Relaxed point defects in GeSSe (P21/c)

Each is one defect in a periodic cell, named by the atoms that it adds and removes. Nearby atoms may have rearranged, and its site needn't be the most stable one. Unless it was free, the lattice is the bulk crystal's, which may come from another functional.

One S vacancy (Ge32S31Se32, charge -2), relaxed in HSE06:
95
Lattice="6.9308 0 11.7745 7.1707 0 -11.7219 0 16.3042 0" pbc="T T T"
Se 7.783 13.191 -10.605
S 8.127 7.792 -9.689
Ge 6.001 8.053 -9.448
Ge 8.094 5.4 -9.177
Ge 6.044 13.751 -9.128
Ge 8.398 16.199 -8.37
S 6.171 15.77 -8.27
S 5.842 12.297 -7.471
Se 5.257 8.656 -7.26
S 9.385 14.427 -7.326
Se 8.793 1.816 -7.187
Se 6.627 5.456 -7.108
Se 7.735 11.017 -4.783
Se 4.128 10.886 -4.691
Se 11.231 10.909 -4.69
Se 5.483 14.542 -4.667
Se 9.06 7.611 -4.551
S 4.849 1.881 -4.317
S 8.393 3.969 -4.271
Ge 5.948 0.169 -3.392
S 8.146 0.517 -3.437
S 4.59 5.308 -3.363
S 11.709 5.305 -3.367
Ge 9.504 5.651 -3.313
Ge 5.97 10.679 -3.263
Ge 2.396 5.669 -3.174
Ge 9.449 11.346 -3.214
Ge 2.404 11.327 -3.146
Ge 8.226 2.564 -2.574
Ge 4.717 3.24 -2.572
Ge 4.695 13.832 -2.56
Ge 11.805 3.246 -2.548
S 9.529 13.434 -2.464
Ge 11.721 13.842 -2.543
Ge 8.25 8.272 -2.434
S 2.505 13.421 -2.419
S 6.055 8.665 -2.331
S 5.879 12.173 -1.633
S 12.87 12.197 -1.566
S 9.324 9.989 -1.472
S 2.24 10.029 -1.363
Se 5.094 15.782 -1.297
Se 12.113 15.786 -1.267
Se 8.695 6.325 -1.194
Se 10.016 2.822 -1.076
Se 2.981 2.847 -1.012
Se 6.468 2.926 -1.044
Se 1.619 6.34 -1.039
Se 13.48 2.903 -0.933
Se 2.066 0.322 1.242
Se 5.433 9.934 1.199
Se 12.215 10.012 1.182
Se 4.109 13.402 1.17
Se 7.693 13.438 1.154
Se 11.117 13.523 1.212
Se 9.017 0.558 1.432
S 4.963 6.219 1.367
S 11.687 6.338 1.549
S 8.313 4.178 1.709
Ge 2.295 2.635 2.241
S 4.696 2.771 2.372
S 8.113 7.654 2.418
Ge 5.901 7.943 2.39
Ge 5.894 13.73 2.641
Ge 9.44 2.525 2.686
S 11.622 2.913 2.656
Ge 2.337 13.047 2.703
Ge 9.384 13.109 2.751
Ge 4.629 4.819 3.109
Ge 4.656 10.579 3.325
Ge 11.716 5.046 3.361
Ge 8.133 5.638 3.368
Ge 11.62 10.62 3.361
S 2.476 10.977 3.506
S 5.929 15.764 3.539
Ge 8.122 16.186 3.507
S 9.431 11.06 3.583
Se 2.705 5.379 4.302
S 5.848 12.233 4.269
Se 5.052 8.58 4.509
S 9.226 14.494 4.471
Se 8.551 1.822 4.767
Se 6.28 5.299 4.759
Se 9.915 5.399 4.861
Se 7.612 10.993 7.067
Se 5.396 14.547 7.092
S 4.79 1.891 7.428
Se 8.871 7.641 7.385
S 8.17 4.011 7.643
Ge 5.841 0.169 8.38
S 8.043 0.523 8.392
Ge 5.821 10.676 8.557
Ge 8.102 2.554 9.304
Ge 8.074 8.295 9.51
S 5.875 8.692 9.557
